Relaxed surfaces of LaSrPt6P2 (P-4m2)

Miller indices refer to the conventional cell with roughly a = 5.8 Å, c = 5.5 Å. A slab's termination, or an adsorbate's site, needn't be the most stable one. Unless it was free, the lattice is the bulk crystal's, which may come from another functional.

A (100) slab (4 La, 8 P, 24 Pt and 4 Sr atoms), relaxed in RPBE:
40
Lattice="5.9337 0 0 0 10.9704 0 0 0 27.5073" pbc="T T F"
Sr 2.967 5.451 7.8
P 0 3.951 7.851
Pt 0 6.25 7.965
Pt 1.38 2.897 9.434
Pt 4.554 2.897 9.434
Pt 1.351 8.089 9.479
Pt 4.583 8.089 9.479
Pt 2.967 10.22 10.469
La 0 10.895 10.547
P 2.967 1.53 10.596
Pt 2.967 4.848 10.836
P 2.967 7.115 10.849
La 0 5.553 10.879
Pt 1.492 2.762 12.199
Pt 4.442 2.762 12.199
Pt 1.56 8.163 12.485
Pt 4.374 8.163 12.485
Pt 0 0.688 13.506
Sr 2.967 10.938 13.579
P 0 3.921 13.731
P 0 9.406 13.777
Sr 2.967 5.453 13.928
Pt 0 6.173 14.001
Pt 1.56 2.678 15.022
Pt 4.374 2.678 15.022
Pt 1.492 8.247 15.308
Pt 4.442 8.247 15.308
La 0 0.067 16.628
P 2.967 1.63 16.659
Pt 2.967 10.333 16.671
P 2.967 7.015 16.911
Pt 2.967 4.735 17.038
La 0 5.41 16.96
Pt 1.351 2.604 18.028
Pt 4.583 2.604 18.028
Pt 1.38 8.382 18.073
Pt 4.554 8.382 18.073
Pt 0 0.765 19.542
P 0 9.436 19.656
Sr 2.967 10.936 19.708

A (100) slab with O added as an adsorbate (4 La, 1 O, 8 P, 24 Pt and 4 Sr atoms), relaxed in RPBE with the first 27 atoms held:
41
Lattice="5.9337 0 0 0 10.9704 0 0 0 27.5073" pbc="T T F"
Sr 2.967 5.451 6.55
P 0 3.951 6.601
Pt 0 6.25 6.715
Pt 1.38 2.897 8.184
Pt 4.554 2.897 8.184
Pt 1.351 8.089 8.229
Pt 4.583 8.089 8.229
Pt 2.967 10.22 9.219
P 2.967 1.53 9.346
La 0 10.895 9.297
Pt 2.967 4.848 9.586
La 0 5.553 9.629
P 2.967 7.115 9.599
Pt 1.492 2.762 10.949
Pt 4.442 2.762 10.949
Pt 1.56 8.163 11.235
Pt 4.374 8.163 11.235
Pt 0 0.688 12.256
Sr 2.967 10.938 12.329
P 0 3.921 12.481
P 0 9.406 12.527
Sr 2.967 5.453 12.678
Pt 0 6.173 12.751
Pt 1.56 2.678 13.772
Pt 4.374 2.678 13.772
Pt 1.492 8.247 14.058
Pt 4.442 8.247 14.058
La 0 0.07 15.367
P 2.967 1.656 15.426
Pt 2.967 10.364 15.477
La 0 5.495 15.746
P 2.967 7.123 15.671
Pt 2.967 4.85 15.88
Pt 1.36 2.669 16.763
Pt 4.574 2.669 16.763
Pt 1.36 8.435 16.878
Pt 4.574 8.435 16.878
Pt 0 0.749 18.176
P 0 9.448 18.533
Sr 2.967 10.943 18.6
O 0 9.006 19.997

A (100) slab with O added as an adsorbate (4 La, 1 O, 8 P, 24 Pt and 4 Sr atoms), relaxed in RPBE with the first 27 atoms held:
41
Lattice="5.9337 0 0 0 10.9704 0 0 0 27.5073" pbc="T T F"
Sr 2.967 5.451 6.55
P 0 3.951 6.601
Pt 0 6.25 6.715
Pt 1.38 2.897 8.184
Pt 4.554 2.897 8.184
Pt 1.351 8.089 8.229
Pt 4.583 8.089 8.229
Pt 2.967 10.22 9.219
P 2.967 1.53 9.346
La 0 10.895 9.297
Pt 2.967 4.848 9.586
La 0 5.553 9.629
P 2.967 7.115 9.599
Pt 1.492 2.762 10.949
Pt 4.442 2.762 10.949
Pt 1.56 8.163 11.235
Pt 4.374 8.163 11.235
Pt 0 0.688 12.256
Sr 2.967 10.938 12.329
P 0 3.921 12.481
P 0 9.406 12.527
Sr 2.967 5.453 12.678
Pt 0 6.173 12.751
Pt 1.56 2.678 13.772
Pt 4.374 2.678 13.772
Pt 1.492 8.247 14.058
Pt 4.442 8.247 14.058
La 0.015 0.07 15.37
P 2.982 1.647 15.432
Pt 2.968 10.36 15.509
La 5.927 5.45 15.731
P 2.947 7.11 15.667
Pt 2.97 4.842 15.868
Pt 1.381 2.69 16.741
Pt 4.593 2.667 16.764
Pt 4.59 8.417 16.806
Pt 1.364 8.387 16.935
Pt 0.082 0.778 18.157
P 5.839 9.497 18.483
Sr 3.072 10.673 18.776
O 5.157 9.218 19.856

A (100) slab with CO added as an adsorbate (1 C, 4 La, 1 O, 8 P, 24 Pt and 4 Sr atoms), relaxed in RPBE with the first 27 atoms held:
42
Lattice="5.9337 0 0 0 10.9704 0 0 0 27.5073" pbc="T T F"
Sr 2.967 5.451 6.55
P 0 3.951 6.601
Pt 0 6.25 6.715
Pt 1.38 2.897 8.184
Pt 4.554 2.897 8.184
Pt 1.351 8.089 8.229
Pt 4.583 8.089 8.229
Pt 2.967 10.22 9.219
P 2.967 1.53 9.346
La 0 10.895 9.297
Pt 2.967 4.848 9.586
La 0 5.553 9.629
P 2.967 7.115 9.599
Pt 1.492 2.762 10.949
Pt 4.442 2.762 10.949
Pt 1.56 8.163 11.235
Pt 4.374 8.163 11.235
Pt 0 0.688 12.256
Sr 2.967 10.938 12.329
P 0 3.921 12.481
P 0 9.406 12.527
Sr 2.967 5.453 12.678
Pt 0 6.173 12.751
Pt 1.56 2.678 13.772
Pt 4.374 2.678 13.772
Pt 1.492 8.247 14.058
Pt 4.442 8.247 14.058
La -0.001 10.957 15.341
P 2.967 1.6 15.42
Pt 2.966 10.307 15.445
P 2.967 7.041 15.632
La 0 5.616 15.697
Pt 2.968 4.787 15.755
Pt 1.326 2.709 16.702
Pt 4.608 2.708 16.702
Pt 1.394 8.39 16.852
Pt 4.539 8.39 16.852
Pt 5.932 0.675 18.201
C 0.001 3.214 18.221
P 0 9.351 18.494
Sr 2.966 10.835 18.496
O 5.932 3.756 19.286

A (100) slab with CO added as an adsorbate (1 C, 4 La, 1 O, 8 P, 24 Pt and 4 Sr atoms), relaxed in RPBE with the first 27 atoms held:
42
Lattice="5.9337 0 0 0 10.9704 0 0 0 27.5073" pbc="T T F"
Sr 2.967 5.451 6.55
P 0 3.951 6.601
Pt 0 6.25 6.715
Pt 1.38 2.897 8.184
Pt 4.554 2.897 8.184
Pt 1.351 8.089 8.229
Pt 4.583 8.089 8.229
Pt 2.967 10.22 9.219
P 2.967 1.53 9.346
La 0 10.895 9.297
Pt 2.967 4.848 9.586
La 0 5.553 9.629
P 2.967 7.115 9.599
Pt 1.492 2.762 10.949
Pt 4.442 2.762 10.949
Pt 1.56 8.163 11.235
Pt 4.374 8.163 11.235
Pt 0 0.688 12.256
Sr 2.967 10.938 12.329
P 0 3.921 12.481
P 0 9.406 12.527
Sr 2.967 5.453 12.678
Pt 0 6.173 12.751
Pt 1.56 2.678 13.772
Pt 4.374 2.678 13.772
Pt 1.492 8.247 14.058
Pt 4.442 8.247 14.058
La 0.009 0.014 15.357
Pt 2.981 10.318 15.437
P 3.033 1.622 15.459
P 2.952 7.019 15.62
Pt 2.836 4.758 15.743
La 5.894 5.536 15.668
Pt 1.312 2.562 16.697
Pt 1.385 8.369 16.829
Pt 4.539 8.364 16.831
Pt 4.447 2.818 16.988
Pt 0.001 0.676 18.23
P 5.927 9.36 18.442
Sr 2.958 10.831 18.479
C 4.897 3.763 18.555
O 5.034 4.254 19.603
